Relaxed surfaces of Tl2PdAs4Se8 (C2/c)

Miller indices refer to the conventional cell with roughly a = 14.1 Å, b = 4.6 Å, c = 30.5 Å, beta = 124.4°. A slab's termination, or an adsorbate's site, needn't be the most stable one. Unless it was free, the lattice is the bulk crystal's, which may come from another functional.

A (100) slab (16 As, 4 Pd, 32 Se and 8 Tl atoms), relaxed in r2SCAN+rVV10:
60
Lattice="4.7363 0 0 0 30.2469 0 0 0 25.8692" pbc="T T F"
Tl 2.094 8.878 7.564
Tl 2.642 24.001 7.564
Se 4.585 10.897 8.348
Se 0.151 26.02 8.348
Se 2.562 1.559 8.582
Se 2.174 16.682 8.582
As 1.526 12.454 9.109
As 3.211 27.577 9.109
As 0.842 3.132 9.249
Se 4.709 7.514 9.153
As 3.895 18.255 9.249
Se 0.027 22.637 9.153
Se 2.388 4.89 9.858
Se 2.348 20.014 9.858
Se 0.001 14.169 9.957
Se 4.735 29.292 9.957
Pd 3.575 9.467 10.134
Pd 1.162 24.591 10.134
As 3.209 0.772 10.761
As 1.527 15.896 10.761
As 0.913 6.383 11.052
Se 2.335 11.404 11.1
As 3.824 21.506 11.052
Se 2.402 26.528 11.1
Se 0.217 2.338 11.441
Se 4.52 17.462 11.441
Se 2.587 7.936 11.876
Se 2.149 23.059 11.876
Tl 0.336 9.725 12.899
Tl 4.401 24.849 12.899
Tl 4.401 12.962 12.97
Tl 0.336 28.086 12.97
Se 2.149 14.752 13.993
Se 2.587 29.875 13.993
Se 0.217 5.226 14.428
Se 4.52 20.349 14.428
As 0.913 1.181 14.817
Se 2.402 11.283 14.769
As 3.824 16.305 14.817
Se 2.335 26.407 14.769
As 3.209 6.792 15.108
As 1.527 21.915 15.108
Pd 1.162 13.22 15.735
Pd 3.575 28.344 15.735
Se 4.735 8.519 15.912
Se 0.001 23.642 15.912
Se 2.388 2.674 16.012
Se 2.348 17.797 16.012
As 0.842 4.432 16.62
As 3.895 19.556 16.62
Se 4.709 0.05 16.716
Se 0.027 15.174 16.716
As 3.211 10.234 16.76
As 1.526 25.357 16.76
Se 2.562 6.005 17.287
Se 2.174 21.128 17.287
Se 0.151 11.791 17.521
Se 4.585 26.914 17.521
Tl 2.642 13.81 18.305
Tl 2.094 28.933 18.305

A (20-1) slab (16 As, 4 Pd, 32 Se and 8 Tl atoms), relaxed in r2SCAN+rVV10 with the first 32 atoms held:
60
Lattice="4.7363 0 0 -2.3681 27.0684 0 0 0 29.8706" pbc="T T F"
Se 2.436 2.905 11.638
Se -0.211 26.508 11.701
Se -0.211 17.855 12.012
Se 0.068 14.389 12.075
As 3.157 7.29 12.243
Se 2.336 11.37 12.752
As 1.56 19.149 13.054
Tl 4.412 0.91 13.162
Se 0.133 8.616 13.343
Pd -1.184 16.041 13.441
Se 2.235 23.466 13.539
Tl 0.324 4.103 13.72
As 0.808 12.933 13.828
Se 0.032 20.711 14.13
As -0.788 24.792 14.639
Se 2.301 17.692 14.807
Se 2.579 14.227 14.87
Se 2.301 2.109 15.244
Se 2.579 5.574 15.181
As 1.58 22.077 15.413
Se 2.401 26.158 15.921
As 0.808 6.868 16.223
Tl 0.324 15.698 16.331
Se -0.133 23.404 16.512
Pd 3.552 3.76 16.611
Se 0.133 11.185 16.709
Tl -0.324 18.891 16.89
As 1.56 0.652 16.998
Se 2.336 8.431 17.3
As 3.157 12.511 17.808
Se 4.525 1.946 18.04
Se 0.068 5.412 17.977
Se -0.404 20.708 7.459
Tl 2.6 1.187 7.63
As 1.309 22.227 8.223
Se 2.143 18.185 8.554
Se 0.135 3.004 8.815
Se -0.142 24.08 8.877
Se 2.352 26.65 8.943
As -1.18 19.753 9.543
As 3.178 4.344 9.876
Pd 1.14 1.259 10.305
Se 2.506 8.679 10.389
Se 1.908 21.429 10.382
As 1.342 25.096 10.477
Tl 2.098 16.24 10.762
Se -0.032 5.884 11
As 0.807 10.012 11.485
Se 2.418 16.913 18.478
Se 2.068 20.428 18.54
As 0.81 9.787 18.565
Se -0.024 13.914 19.052
Tl 2.106 3.706 19.255
As -0.737 21.528 19.407
Se 2.506 11.126 19.665
Pd 1.134 18.512 19.907
As 3.174 15.414 20.187
Se -0.002 20.262 21.243
Se 0.126 16.721 21.315
Tl 2.642 18.499 22.473
